Relaxed surfaces of LiNaMg3W5N10 (Pm)

Miller indices refer to the conventional cell with roughly a = 5.1 Å, b = 2.9 Å, c = 27.1 Å, beta = 93.6°. A slab's termination, or an adsorbate's site, needn't be the most stable one. Unless it was free, the lattice is the bulk crystal's, which may come from another functional.

A (001) slab with H added as an adsorbate (1 H, 4 Li, 12 Mg, 40 N, 4 Na and 20 W atoms), relaxed in r2SCAN with the first 70 atoms held:
81
Lattice="5.061 0 0 0 5.8429 0 0 0 41.8586" pbc="T T F"
Na 4.233 4.216 6.226
Li 1.703 0.085 6.779
N 0.869 4.412 7.716
N 3.372 5.828 7.723
N 0.852 1.454 7.754
N 3.377 2.913 7.785
W 5.05 0.01 8.929
W 2.549 1.475 8.924
W 0.021 2.913 8.911
W 2.536 4.367 8.936
N 3.383 0 10.246
N 0.85 1.461 10.234
N 3.383 2.921 10.246
N 0.85 4.382 10.234
Mg 1.695 0 11.553
Mg 4.225 1.461 11.553
Mg 1.695 2.921 11.553
Mg 4.225 4.382 11.553
N 0.009 0 12.93
N 2.538 1.461 12.931
N 0.009 2.921 12.93
N 2.538 4.382 12.931
W 3.382 0 14.213
W 0.852 1.461 14.213
W 3.382 2.921 14.213
W 0.852 4.382 14.213
N 0.009 0 15.496
N 2.538 1.461 15.495
N 0.009 2.921 15.496
N 2.538 4.382 15.495
Mg 1.695 0 16.873
Mg 4.226 1.461 16.872
Mg 1.695 2.921 16.873
Mg 4.226 4.382 16.872
N 3.384 0 18.179
N 0.849 1.461 18.192
N 3.384 2.921 18.179
N 0.849 4.382 18.192
W 0.006 0 19.504
W 2.538 1.461 19.493
W 0.006 2.921 19.504
W 2.538 4.382 19.493
N 3.357 0 20.67
N 0.877 1.461 20.703
N 3.357 2.921 20.67
N 0.877 4.382 20.703
Li 1.69 0 22.176
Li 1.69 2.921 22.176
Na 4.219 1.461 22.25
Na 4.219 4.382 22.25
N 2.508 1.461 23.928
N 2.508 4.382 23.928
N 5.06 0 23.955
N 5.06 2.921 23.955
W 1.679 0 25.107
W 4.206 1.461 25.135
W 1.679 2.921 25.107
W 4.206 4.382 25.135
N 5.053 0 26.435
N 2.518 1.461 26.425
N 5.053 2.921 26.435
N 2.518 4.382 26.425
Mg 3.363 0 27.776
Mg 0.834 1.461 27.776
Mg 3.363 2.921 27.776
Mg 0.834 4.382 27.776
N 1.676 0 29.119
N 4.208 1.461 29.132
N 1.676 2.921 29.119
N 4.208 4.382 29.132
W 2.534 1.47 30.407
W 0.003 2.931 30.427
W 2.533 4.372 30.39
W 5.009 5.837 30.438
N 4.178 1.481 31.645
N 1.693 2.933 31.634
N 4.198 4.387 31.617
N 1.681 5.826 31.621
Li 3.351 3.004 32.571
H 1.86 5.536 32.577
Na 0.75 1.528 33.164

A (001) slab with H added as an adsorbate (1 H, 4 Li, 12 Mg, 40 N, 4 Na and 20 W atoms), relaxed in r2SCAN with the first 70 atoms held:
81
Lattice="5.061 0 0 0 5.8429 0 0 0 41.8586" pbc="T T F"
Na 0.824 1.297 6.225
Li 3.355 3.004 6.779
N 4.189 1.492 7.717
N 1.686 2.906 7.724
N 4.206 4.374 7.756
N 1.681 5.836 7.787
W 2.523 1.444 8.939
W 0.01 2.932 8.931
W 2.507 4.398 8.925
W 5.036 5.833 8.912
N 1.676 0 10.24
N 4.208 1.461 10.227
N 1.676 2.921 10.24
N 4.208 4.382 10.227
Mg 3.363 0 11.582
Mg 0.834 1.461 11.583
Mg 3.363 2.921 11.582
Mg 0.834 4.382 11.583
N 5.053 0 12.923
N 2.518 1.461 12.934
N 5.053 2.921 12.923
N 2.518 4.382 12.934
W 4.206 1.461 14.224
W 4.206 4.382 14.224
W 1.679 0 14.251
W 1.679 2.921 14.251
N 5.06 0 15.404
N 2.508 1.461 15.43
N 5.06 2.921 15.404
N 2.508 4.382 15.43
Na 4.219 1.461 17.108
Na 4.219 4.382 17.108
Li 1.69 0 17.182
Li 1.69 2.921 17.182
N 3.357 0 18.689
N 0.877 1.461 18.656
N 3.357 2.921 18.689
N 0.877 4.382 18.656
W 0.006 0 19.854
W 2.538 1.461 19.865
W 0.006 2.921 19.854
W 2.538 4.382 19.865
N 3.384 0 21.179
N 0.849 1.461 21.166
N 3.384 2.921 21.179
N 0.849 4.382 21.166
Mg 1.695 0 22.486
Mg 4.226 1.461 22.486
Mg 1.695 2.921 22.486
Mg 4.226 4.382 22.486
N 0.009 0 23.863
N 2.538 1.461 23.863
N 0.009 2.921 23.863
N 2.538 4.382 23.863
W 3.382 0 25.146
W 0.852 1.461 25.146
W 3.382 2.921 25.146
W 0.852 4.382 25.146
N 0.009 0 26.428
N 2.538 1.461 26.428
N 0.009 2.921 26.428
N 2.538 4.382 26.428
Mg 1.695 0 27.806
Mg 4.225 1.461 27.806
Mg 1.695 2.921 27.806
Mg 4.225 4.382 27.806
N 3.383 0 29.113
N 0.85 1.461 29.125
N 3.383 2.921 29.113
N 0.85 4.382 29.125
W 5.056 0.009 30.43
W 2.526 1.45 30.395
W 0.048 2.916 30.443
W 2.525 4.392 30.412
N 3.366 0.012 31.638
N 0.861 1.465 31.62
N 3.378 2.905 31.626
N 0.879 4.404 31.647
Li 1.708 0.084 32.581
H 3.201 2.62 32.584
Na 4.313 4.456 33.181

A (001) slab with Cl added as an adsorbate (1 Cl, 4 Li, 12 Mg, 40 N, 4 Na and 20 W atoms), relaxed in r2SCAN with the first 70 atoms held:
81
Lattice="5.061 0 0 0 5.8429 0 0 0 41.8586" pbc="T T F"
Na 0.824 1.297 6.225
Li 3.355 3.004 6.779
N 4.189 1.492 7.717
N 1.686 2.906 7.724
N 4.206 4.374 7.756
N 1.681 5.836 7.787
W 2.523 1.444 8.939
W 0.01 2.932 8.931
W 2.507 4.398 8.925
W 5.036 5.833 8.912
N 1.676 0 10.24
N 4.208 1.461 10.227
N 1.676 2.921 10.24
N 4.208 4.382 10.227
Mg 3.363 0 11.582
Mg 0.834 1.461 11.583
Mg 3.363 2.921 11.582
Mg 0.834 4.382 11.583
N 5.053 0 12.923
N 2.518 1.461 12.934
N 5.053 2.921 12.923
N 2.518 4.382 12.934
W 4.206 1.461 14.224
W 4.206 4.382 14.224
W 1.679 0 14.251
W 1.679 2.921 14.251
N 5.06 0 15.404
N 2.508 1.461 15.43
N 5.06 2.921 15.404
N 2.508 4.382 15.43
Na 4.219 1.461 17.108
Na 4.219 4.382 17.108
Li 1.69 0 17.182
Li 1.69 2.921 17.182
N 3.357 0 18.689
N 0.877 1.461 18.656
N 3.357 2.921 18.689
N 0.877 4.382 18.656
W 0.006 0 19.854
W 2.538 1.461 19.865
W 0.006 2.921 19.854
W 2.538 4.382 19.865
N 3.384 0 21.179
N 0.849 1.461 21.166
N 3.384 2.921 21.179
N 0.849 4.382 21.166
Mg 1.695 0 22.486
Mg 4.226 1.461 22.486
Mg 1.695 2.921 22.486
Mg 4.226 4.382 22.486
N 0.009 0 23.863
N 2.538 1.461 23.863
N 0.009 2.921 23.863
N 2.538 4.382 23.863
W 3.382 0 25.146
W 0.852 1.461 25.146
W 3.382 2.921 25.146
W 0.852 4.382 25.146
N 0.009 0 26.428
N 2.538 1.461 26.428
N 0.009 2.921 26.428
N 2.538 4.382 26.428
Mg 1.695 0 27.806
Mg 4.225 1.461 27.806
Mg 1.695 2.921 27.806
Mg 4.225 4.382 27.806
N 3.383 0 29.113
N 0.85 1.461 29.125
N 3.383 2.921 29.113
N 0.85 4.382 29.125
W 5.05 0.003 30.456
W 2.547 1.472 30.458
W 0.022 2.918 30.467
W 2.538 4.372 30.451
N 0.881 1.437 31.591
N 3.406 2.927 31.571
N 0.869 4.407 31.582
N 3.377 5.835 31.595
Li 1.768 0.058 32.926
Na 4.331 3.933 33.726
Cl 1.806 4.528 34.682

A (001) slab with Cl added as an adsorbate (1 Cl, 4 Li, 12 Mg, 40 N, 4 Na and 20 W atoms), relaxed in r2SCAN with the first 70 atoms held:
81
Lattice="5.061 0 0 0 5.8429 0 0 0 41.8586" pbc="T T F"
Na 4.233 4.216 6.226
Li 1.703 0.085 6.779
N 0.869 4.412 7.716
N 3.372 5.828 7.723
N 0.852 1.454 7.754
N 3.377 2.913 7.785
W 5.05 0.01 8.929
W 2.549 1.475 8.924
W 0.021 2.913 8.911
W 2.536 4.367 8.936
N 3.383 0 10.246
N 0.85 1.461 10.234
N 3.383 2.921 10.246
N 0.85 4.382 10.234
Mg 1.695 0 11.553
Mg 4.225 1.461 11.553
Mg 1.695 2.921 11.553
Mg 4.225 4.382 11.553
N 0.009 0 12.93
N 2.538 1.461 12.931
N 0.009 2.921 12.93
N 2.538 4.382 12.931
W 3.382 0 14.213
W 0.852 1.461 14.213
W 3.382 2.921 14.213
W 0.852 4.382 14.213
N 0.009 0 15.496
N 2.538 1.461 15.495
N 0.009 2.921 15.496
N 2.538 4.382 15.495
Mg 1.695 0 16.873
Mg 4.226 1.461 16.872
Mg 1.695 2.921 16.873
Mg 4.226 4.382 16.872
N 3.384 0 18.179
N 0.849 1.461 18.192
N 3.384 2.921 18.179
N 0.849 4.382 18.192
W 0.006 0 19.504
W 2.538 1.461 19.493
W 0.006 2.921 19.504
W 2.538 4.382 19.493
N 3.357 0 20.67
N 0.877 1.461 20.703
N 3.357 2.921 20.67
N 0.877 4.382 20.703
Li 1.69 0 22.176
Li 1.69 2.921 22.176
Na 4.219 1.461 22.25
Na 4.219 4.382 22.25
N 2.508 1.461 23.928
N 2.508 4.382 23.928
N 5.06 0 23.955
N 5.06 2.921 23.955
W 1.679 0 25.107
W 4.206 1.461 25.135
W 1.679 2.921 25.107
W 4.206 4.382 25.135
N 5.053 0 26.435
N 2.518 1.461 26.425
N 5.053 2.921 26.435
N 2.518 4.382 26.425
Mg 3.363 0 27.776
Mg 0.834 1.461 27.776
Mg 3.363 2.921 27.776
Mg 0.834 4.382 27.776
N 1.676 0 29.119
N 4.208 1.461 29.132
N 1.676 2.921 29.119
N 4.208 4.382 29.132
W 2.52 1.449 30.45
W 0.009 2.923 30.455
W 2.511 4.394 30.458
W 5.035 5.839 30.467
N 1.646 0.004 31.568
N 4.184 1.485 31.582
N 1.677 2.912 31.593
N 4.172 4.354 31.589
Li 3.275 2.958 32.925
Na 0.692 0.979 33.729
Cl 3.213 1.572 34.678

A (001) slab (4 Li, 12 Mg, 40 N, 4 Na and 20 W atoms), relaxed in r2SCAN with the first 70 atoms held:
80
Lattice="5.061 0 0 0 5.8429 0 0 0 41.8586" pbc="T T F"
Na 0.824 1.297 6.225
Li 3.355 3.004 6.779
N 4.189 1.492 7.717
N 1.686 2.906 7.724
N 4.206 4.374 7.756
N 1.681 5.836 7.787
W 2.523 1.444 8.939
W 0.01 2.932 8.931
W 2.507 4.398 8.925
W 5.036 5.833 8.912
N 1.676 0 10.24
N 4.208 1.461 10.227
N 1.676 2.921 10.24
N 4.208 4.382 10.227
Mg 3.363 0 11.582
Mg 0.834 1.461 11.583
Mg 3.363 2.921 11.582
Mg 0.834 4.382 11.583
N 5.053 0 12.923
N 2.518 1.461 12.934
N 5.053 2.921 12.923
N 2.518 4.382 12.934
W 4.206 1.461 14.224
W 4.206 4.382 14.224
W 1.679 0 14.251
W 1.679 2.921 14.251
N 5.06 0 15.404
N 2.508 1.461 15.43
N 5.06 2.921 15.404
N 2.508 4.382 15.43
Na 4.219 1.461 17.108
Na 4.219 4.382 17.108
Li 1.69 0 17.182
Li 1.69 2.921 17.182
N 3.357 0 18.689
N 0.877 1.461 18.656
N 3.357 2.921 18.689
N 0.877 4.382 18.656
W 0.006 0 19.854
W 2.538 1.461 19.865
W 0.006 2.921 19.854
W 2.538 4.382 19.865
N 3.384 0 21.179
N 0.849 1.461 21.166
N 3.384 2.921 21.179
N 0.849 4.382 21.166
Mg 1.695 0 22.486
Mg 4.226 1.461 22.486
Mg 1.695 2.921 22.486
Mg 4.226 4.382 22.486
N 0.009 0 23.863
N 2.538 1.461 23.863
N 0.009 2.921 23.863
N 2.538 4.382 23.863
W 3.382 0 25.146
W 0.852 1.461 25.146
W 3.382 2.921 25.146
W 0.852 4.382 25.146
N 0.009 0 26.428
N 2.538 1.461 26.428
N 0.009 2.921 26.428
N 2.538 4.382 26.428
Mg 1.695 0 27.806
Mg 4.225 1.461 27.806
Mg 1.695 2.921 27.806
Mg 4.225 4.382 27.806
N 3.383 0 29.113
N 0.85 1.461 29.125
N 3.383 2.921 29.113
N 0.85 4.382 29.125
W 5.051 0.01 30.43
W 2.55 1.475 30.435
W 0.022 2.913 30.446
W 2.538 4.366 30.423
N 0.849 1.455 31.606
N 3.374 2.912 31.574
N 0.867 4.412 31.643
N 3.369 5.828 31.636
Li 1.699 0.085 32.581
Na 4.231 4.212 33.133

A (001) slab (4 Li, 12 Mg, 40 N, 4 Na and 20 W atoms), relaxed in HSE06+D4 with the first 70 atoms held:
80
Lattice="5.061 0 0 0 5.8429 0 0 0 41.8586" pbc="T T F"
Na 4.233 4.216 6.226
Li 1.703 0.085 6.779
N 0.869 4.412 7.716
N 3.372 5.828 7.723
N 0.852 1.454 7.754
N 3.377 2.913 7.785
W 5.05 0.01 8.929
W 2.549 1.475 8.924
W 0.021 2.913 8.911
W 2.536 4.367 8.936
N 3.383 0 10.246
N 0.85 1.461 10.234
N 3.383 2.921 10.246
N 0.85 4.382 10.234
Mg 1.695 0 11.553
Mg 4.225 1.461 11.553
Mg 1.695 2.921 11.553
Mg 4.225 4.382 11.553
N 0.009 0 12.93
N 2.538 1.461 12.931
N 0.009 2.921 12.93
N 2.538 4.382 12.931
W 3.382 0 14.213
W 0.852 1.461 14.213
W 3.382 2.921 14.213
W 0.852 4.382 14.213
N 0.009 0 15.496
N 2.538 1.461 15.495
N 0.009 2.921 15.496
N 2.538 4.382 15.495
Mg 1.695 0 16.873
Mg 4.226 1.461 16.872
Mg 1.695 2.921 16.873
Mg 4.226 4.382 16.872
N 3.384 0 18.179
N 0.849 1.461 18.192
N 3.384 2.921 18.179
N 0.849 4.382 18.192
W 0.006 0 19.504
W 2.538 1.461 19.493
W 0.006 2.921 19.504
W 2.538 4.382 19.493
N 3.357 0 20.67
N 0.877 1.461 20.703
N 3.357 2.921 20.67
N 0.877 4.382 20.703
Li 1.69 0 22.176
Li 1.69 2.921 22.176
Na 4.219 1.461 22.25
Na 4.219 4.382 22.25
N 2.508 1.461 23.928
N 2.508 4.382 23.928
N 5.06 0 23.955
N 5.06 2.921 23.955
W 1.679 0 25.107
W 4.206 1.461 25.135
W 1.679 2.921 25.107
W 4.206 4.382 25.135
N 5.053 0 26.435
N 2.518 1.461 26.425
N 5.053 2.921 26.435
N 2.518 4.382 26.425
Mg 3.363 0 27.776
Mg 0.834 1.461 27.776
Mg 3.363 2.921 27.776
Mg 0.834 4.382 27.776
N 1.676 0 29.119
N 4.208 1.461 29.132
N 1.676 2.921 29.119
N 4.208 4.382 29.132
W 2.52 1.433 30.399
W 0.024 2.931 30.41
W 2.505 4.411 30.43
W 5.032 5.837 30.413
N 1.671 5.828 31.544
N 4.182 1.488 31.613
N 1.695 2.894 31.599
N 4.203 4.352 31.571
Li 3.355 2.981 32.537
Na 0.811 1.283 33.095

A (001) slab with H added as an adsorbate (1 H, 4 Li, 12 Mg, 40 N, 4 Na and 20 W atoms), relaxed in HSE06+D4 with the first 70 atoms held:
81
Lattice="5.061 0 0 0 5.8429 0 0 0 41.8586" pbc="T T F"
Na 4.233 4.216 6.226
Li 1.703 0.085 6.779
N 0.869 4.412 7.716
N 3.372 5.828 7.723
N 0.852 1.454 7.754
N 3.377 2.913 7.785
W 5.05 0.01 8.929
W 2.549 1.475 8.924
W 0.021 2.913 8.911
W 2.536 4.367 8.936
N 3.383 0 10.246
N 0.85 1.461 10.234
N 3.383 2.921 10.246
N 0.85 4.382 10.234
Mg 1.695 0 11.553
Mg 4.225 1.461 11.553
Mg 1.695 2.921 11.553
Mg 4.225 4.382 11.553
N 0.009 0 12.93
N 2.538 1.461 12.931
N 0.009 2.921 12.93
N 2.538 4.382 12.931
W 3.382 0 14.213
W 0.852 1.461 14.213
W 3.382 2.921 14.213
W 0.852 4.382 14.213
N 0.009 0 15.496
N 2.538 1.461 15.495
N 0.009 2.921 15.496
N 2.538 4.382 15.495
Mg 1.695 0 16.873
Mg 4.226 1.461 16.872
Mg 1.695 2.921 16.873
Mg 4.226 4.382 16.872
N 3.384 0 18.179
N 0.849 1.461 18.192
N 3.384 2.921 18.179
N 0.849 4.382 18.192
W 0.006 0 19.504
W 2.538 1.461 19.493
W 0.006 2.921 19.504
W 2.538 4.382 19.493
N 3.357 0 20.67
N 0.877 1.461 20.703
N 3.357 2.921 20.67
N 0.877 4.382 20.703
Li 1.69 0 22.176
Li 1.69 2.921 22.176
Na 4.219 1.461 22.25
Na 4.219 4.382 22.25
N 2.508 1.461 23.928
N 2.508 4.382 23.928
N 5.06 0 23.955
N 5.06 2.921 23.955
W 1.679 0 25.107
W 4.206 1.461 25.135
W 1.679 2.921 25.107
W 4.206 4.382 25.135
N 5.053 0 26.435
N 2.518 1.461 26.425
N 5.053 2.921 26.435
N 2.518 4.382 26.425
Mg 3.363 0 27.776
Mg 0.834 1.461 27.776
Mg 3.363 2.921 27.776
Mg 0.834 4.382 27.776
N 1.676 0 29.119
N 4.208 1.461 29.132
N 1.676 2.921 29.119
N 4.208 4.382 29.132
W 2.531 1.471 30.385
W 0.001 2.931 30.403
W 2.531 4.371 30.368
W 5.008 5.837 30.417
N 4.178 1.482 31.612
N 1.695 2.933 31.603
N 4.197 4.386 31.586
N 1.682 5.825 31.588
Li 3.352 3.003 32.517
H 1.862 5.539 32.541
Na 0.747 1.534 33.112

A (001) slab (4 Li, 12 Mg, 40 N, 4 Na and 20 W atoms), relaxed in HSE06+D4 with the first 70 atoms held:
80
Lattice="5.061 0 0 0 5.8429 0 0 0 41.8586" pbc="T T F"
Na 0.824 1.297 6.225
Li 3.355 3.004 6.779
N 4.189 1.492 7.717
N 1.686 2.906 7.724
N 4.206 4.374 7.756
N 1.681 5.836 7.787
W 2.523 1.444 8.939
W 0.01 2.932 8.931
W 2.507 4.398 8.925
W 5.036 5.833 8.912
N 1.676 0 10.24
N 4.208 1.461 10.227
N 1.676 2.921 10.24
N 4.208 4.382 10.227
Mg 3.363 0 11.582
Mg 0.834 1.461 11.583
Mg 3.363 2.921 11.582
Mg 0.834 4.382 11.583
N 5.053 0 12.923
N 2.518 1.461 12.934
N 5.053 2.921 12.923
N 2.518 4.382 12.934
W 4.206 1.461 14.224
W 4.206 4.382 14.224
W 1.679 0 14.251
W 1.679 2.921 14.251
N 5.06 0 15.404
N 2.508 1.461 15.43
N 5.06 2.921 15.404
N 2.508 4.382 15.43
Na 4.219 1.461 17.108
Na 4.219 4.382 17.108
Li 1.69 0 17.182
Li 1.69 2.921 17.182
N 3.357 0 18.689
N 0.877 1.461 18.656
N 3.357 2.921 18.689
N 0.877 4.382 18.656
W 0.006 0 19.854
W 2.538 1.461 19.865
W 0.006 2.921 19.854
W 2.538 4.382 19.865
N 3.384 0 21.179
N 0.849 1.461 21.166
N 3.384 2.921 21.179
N 0.849 4.382 21.166
Mg 1.695 0 22.486
Mg 4.226 1.461 22.486
Mg 1.695 2.921 22.486
Mg 4.226 4.382 22.486
N 0.009 0 23.863
N 2.538 1.461 23.863
N 0.009 2.921 23.863
N 2.538 4.382 23.863
W 3.382 0 25.146
W 0.852 1.461 25.146
W 3.382 2.921 25.146
W 0.852 4.382 25.146
N 0.009 0 26.428
N 2.538 1.461 26.428
N 0.009 2.921 26.428
N 2.538 4.382 26.428
Mg 1.695 0 27.806
Mg 4.225 1.461 27.806
Mg 1.695 2.921 27.806
Mg 4.225 4.382 27.806
N 3.383 0 29.113
N 0.85 1.461 29.125
N 3.383 2.921 29.113
N 0.85 4.382 29.125
W 5.04 0.007 30.412
W 2.547 1.484 30.424
W 0.021 2.916 30.418
W 2.539 4.36 30.401
N 3.387 2.908 31.545
N 0.855 1.442 31.575
N 0.878 4.411 31.611
N 3.37 5.823 31.601
Li 1.707 0.072 32.536
Na 4.247 4.208 33.094

A (001) slab with Cl added as an adsorbate (1 Cl, 4 Li, 12 Mg, 40 N, 4 Na and 20 W atoms), relaxed in HSE06+D4 with the first 70 atoms held:
81
Lattice="5.061 0 0 0 5.8429 0 0 0 41.8586" pbc="T T F"
Na 0.824 1.297 6.225
Li 3.355 3.004 6.779
N 4.189 1.492 7.717
N 1.686 2.906 7.724
N 4.206 4.374 7.756
N 1.681 5.836 7.787
W 2.523 1.444 8.939
W 0.01 2.932 8.931
W 2.507 4.398 8.925
W 5.036 5.833 8.912
N 1.676 0 10.24
N 4.208 1.461 10.227
N 1.676 2.921 10.24
N 4.208 4.382 10.227
Mg 3.363 0 11.582
Mg 0.834 1.461 11.583
Mg 3.363 2.921 11.582
Mg 0.834 4.382 11.583
N 5.053 0 12.923
N 2.518 1.461 12.934
N 5.053 2.921 12.923
N 2.518 4.382 12.934
W 4.206 1.461 14.224
W 4.206 4.382 14.224
W 1.679 0 14.251
W 1.679 2.921 14.251
N 5.06 0 15.404
N 2.508 1.461 15.43
N 5.06 2.921 15.404
N 2.508 4.382 15.43
Na 4.219 1.461 17.108
Na 4.219 4.382 17.108
Li 1.69 0 17.182
Li 1.69 2.921 17.182
N 3.357 0 18.689
N 0.877 1.461 18.656
N 3.357 2.921 18.689
N 0.877 4.382 18.656
W 0.006 0 19.854
W 2.538 1.461 19.865
W 0.006 2.921 19.854
W 2.538 4.382 19.865
N 3.384 0 21.179
N 0.849 1.461 21.166
N 3.384 2.921 21.179
N 0.849 4.382 21.166
Mg 1.695 0 22.486
Mg 4.226 1.461 22.486
Mg 1.695 2.921 22.486
Mg 4.226 4.382 22.486
N 0.009 0 23.863
N 2.538 1.461 23.863
N 0.009 2.921 23.863
N 2.538 4.382 23.863
W 3.382 0 25.146
W 0.852 1.461 25.146
W 3.382 2.921 25.146
W 0.852 4.382 25.146
N 0.009 0 26.428
N 2.538 1.461 26.428
N 0.009 2.921 26.428
N 2.538 4.382 26.428
Mg 1.695 0 27.806
Mg 4.225 1.461 27.806
Mg 1.695 2.921 27.806
Mg 4.225 4.382 27.806
N 3.383 0 29.113
N 0.85 1.461 29.125
N 3.383 2.921 29.113
N 0.85 4.382 29.125
W 5.042 0.002 30.434
W 2.546 1.479 30.437
W 0.029 2.917 30.448
W 2.537 4.364 30.431
N 3.378 2.926 31.534
N 0.836 4.416 31.547
N 0.85 1.428 31.558
N 3.338 5.835 31.563
Li 1.749 0.054 32.876
Na 4.305 3.918 33.706
Cl 1.784 4.52 34.615
